Relaxed structures from a DFT study of the hcp Ru(0001) / Sc-terminated C15 Al2Sc(111) junction

They can include metastable forms and reference structures, such as a clean host or a free molecule. Learned potentials proposed many of the starting structures, and made any amorphous part.

The stack (Al9Ru19Sc6), relaxed in r2SCAN under constraints:
34
Lattice="5.376 0 0 -2.688 4.6558 0 0 0 34" pbc="T T F"
Ru 0 1.552 6.5
Ru 2.688 1.552 6.5
Ru -1.344 3.88 6.5
Ru 1.344 3.88 6.5
Ru 0 0 8.638
Ru 2.688 0 8.638
Ru -1.344 2.328 8.638
Ru 1.344 2.328 8.638
Ru 0 1.554 10.779
Ru 2.688 1.55 10.772
Ru -1.34 3.884 10.772
Ru 1.339 3.883 10.77
Ru 0.001 0.023 12.892
Ru 2.689 0 12.941
Ru -1.325 2.318 12.892
Ru 1.325 2.317 12.893
Ru 2.691 1.584 14.999
Ru -1.37 3.865 14.998
Ru 1.375 3.865 14.999
Sc 0.004 1.553 15.769
Al 0.002 4.655 16.953
Sc 2.69 3.103 17.462
Al 1.356 0.769 19.205
Al 4.024 0.769 19.205
Al 0.002 3.114 19.205
Sc 2.69 3.102 20.771
Al 0.002 1.55 21.363
Sc 0.001 4.653 21.929
Al 1.345 2.326 23.552
Al 4.033 2.326 23.552
Al 2.689 4.653 23.552
Sc 0.001 4.653 25.186
Al 2.689 3.101 25.728
Sc 0.001 1.55 26.27

The stack (Al9Ru19Sc6), relaxed in r2SCAN under constraints:
34
Lattice="5.376 0 0 -2.688 4.6558 0 0 0 34" pbc="T T F"
Ru 0 1.552 6.5
Ru 2.688 1.552 6.5
Ru -1.344 3.88 6.5
Ru 1.344 3.88 6.5
Ru 0 0 8.638
Ru 2.688 0 8.638
Ru -1.344 2.328 8.638
Ru 1.344 2.328 8.638
Ru 2.689 1.549 10.769
Ru 0 1.555 10.784
Ru -1.339 3.885 10.769
Ru 1.339 3.884 10.768
Ru 0.002 0.025 12.89
Ru -1.323 2.317 12.891
Ru 1.325 2.316 12.891
Ru 2.689 0.001 12.95
Ru 2.69 1.538 15.003
Ru -1.334 3.888 14.999
Ru 1.337 3.888 14.998
Sc 0.004 1.556 15.796
Al 2.691 3.106 16.986
Sc 2.689 0.002 17.428
Al -0.002 0.045 19.169
Al -1.308 2.31 19.172
Al 1.305 2.309 19.168
Sc 2.684 0.003 20.743
Al 2.685 3.108 21.314
Sc -0.003 1.554 21.896
Al 2.685 1.555 23.508
Al -1.347 3.883 23.508
Al 1.341 3.883 23.508
Sc -0.003 1.555 25.141
Al 2.685 0.003 25.683
Sc 2.685 3.107 26.226

The stack (Al9Ru19Sc6), relaxed in r2SCAN under constraints:
34
Lattice="5.376 0 0 -2.688 4.6558 0 0 0 34" pbc="T T F"
Ru 0 1.552 6.5
Ru 2.688 1.552 6.5
Ru -1.344 3.88 6.5
Ru 1.344 3.88 6.5
Ru 0 0 8.638
Ru 2.688 0 8.638
Ru -1.344 2.328 8.638
Ru 1.344 2.328 8.638
Ru 2.688 1.549 10.768
Ru -0.001 1.555 10.783
Ru -1.34 3.884 10.769
Ru 1.339 3.883 10.768
Ru 0.001 0.023 12.892
Ru 2.689 0 12.935
Ru -1.325 2.317 12.893
Ru 1.325 2.316 12.893
Ru 2.689 1.535 14.999
Ru -1.333 3.888 14.995
Ru 1.333 3.888 14.995
Sc 0.002 1.555 15.788
Al 2.687 3.106 16.968
Sc 2.686 0.003 17.441
Al 1.347 2.337 19.197
Al 4.016 2.337 19.199
Al 2.682 4.648 19.197
Sc 2.683 0.003 20.766
Al -0.006 1.555 21.359
Sc 2.684 3.107 21.922
Al 1.341 0.778 23.546
Al 4.029 0.778 23.546
Al -0.003 3.106 23.546
Sc 2.685 3.106 25.179
Al 2.685 0.002 25.721
Sc -0.003 1.554 26.264

The stack (Al9Ru19Sc6), relaxed in r2SCAN under constraints:
34
Lattice="5.376 0 0 -2.688 4.6558 0 0 0 34" pbc="T T F"
Ru 0 1.552 6.5
Ru 2.688 1.552 6.5
Ru -1.344 3.88 6.5
Ru 1.344 3.88 6.5
Ru 0 0 8.638
Ru 2.688 0 8.638
Ru -1.344 2.328 8.638
Ru 1.344 2.328 8.638
Ru 0.001 1.553 10.735
Ru 2.685 1.553 10.735
Ru -1.345 3.883 10.735
Ru 1.344 3.882 10.794
Ru 0.003 0.002 12.91
Ru 2.691 0.003 12.908
Ru 1.347 2.329 12.911
Ru -1.344 2.329 12.965
Ru 4.032 0.745 15.038
Ru 0.029 3.122 15.038
Ru 2.659 3.122 15.04
Sc 1.345 0.778 15.878
Al -1.343 2.33 16.989
Sc 1.344 3.883 17.494
Al -0.008 1.559 19.233
Al 2.698 1.559 19.232
Al -1.343 3.872 19.233
Sc 1.345 3.882 20.806
Al 1.345 0.779 21.39
Sc -1.342 2.332 21.957
Al 0.002 0.003 23.581
Al 2.69 0.003 23.581
Al 1.346 2.331 23.581
Sc -1.342 2.331 25.215
Al 1.346 3.883 25.757
Sc 1.346 0.779 26.299

One of the parted halves (Ru20), relaxed in r2SCAN with the first 8 atoms held:
20
Lattice="5.376 0 0 -2.688 4.6558 0 0 0 34" pbc="T T F"
Ru 0 1.552 6.5
Ru 2.688 1.552 6.5
Ru -1.344 3.88 6.5
Ru 1.344 3.88 6.5
Ru 0 0 8.638
Ru 2.688 0 8.638
Ru -1.344 2.328 8.638
Ru 1.344 2.328 8.638
Ru 0 1.556 10.776
Ru 2.688 1.557 10.776
Ru -1.344 3.885 10.776
Ru 1.344 3.884 10.776
Ru 0.001 0 12.931
Ru 2.688 0 12.931
Ru -1.343 2.328 12.93
Ru 1.345 2.328 12.931
Ru 0.002 1.553 14.991
Ru 2.687 1.553 14.991
Ru -1.344 3.882 14.991
Ru 1.345 3.881 14.99

One of the parted halves (Al9Sc6), relaxed in r2SCAN with the first 6 atoms held:
15
Lattice="5.376 0 0 -2.688 4.6558 0 0 0 34" pbc="T T F"
Al 2.685 1.555 23.508
Al -1.347 3.883 23.508
Al 1.341 3.883 23.508
Sc -0.003 1.555 25.141
Al 2.685 0.003 25.683
Sc 2.685 3.107 26.226
Sc 2.679 3.11 16.596
Al -0.007 1.561 16.759
Sc 2.684 0.008 17.621
Al -0.005 0.017 19.118
Al -1.34 2.327 19.117
Al 1.33 2.327 19.118
Sc 2.684 0.003 20.802
Al 2.686 3.108 21.319
Sc -0.002 1.556 21.859

One of the parted halves (Al9Sc6, net moment 0.1 μB), relaxed in r2SCAN with the first 6 atoms held:
15
Lattice="5.376 0 0 -2.688 4.6558 0 0 0 34" pbc="T T F"
Al 2.685 1.555 23.508
Al -1.347 3.883 23.508
Al 1.341 3.883 23.508
Sc -0.003 1.555 25.141
Al 2.685 0.003 25.683
Sc 2.685 3.107 26.226
Sc 2.681 3.106 16.575
Al -0.005 1.555 16.769
Sc 2.687 0.005 17.606
Al -0.004 0.014 19.114
Al -1.338 2.325 19.113
Al 1.33 2.325 19.114
Sc 2.682 0.003 20.779
Al 2.685 3.107 21.314
Sc -0.001 1.555 21.869
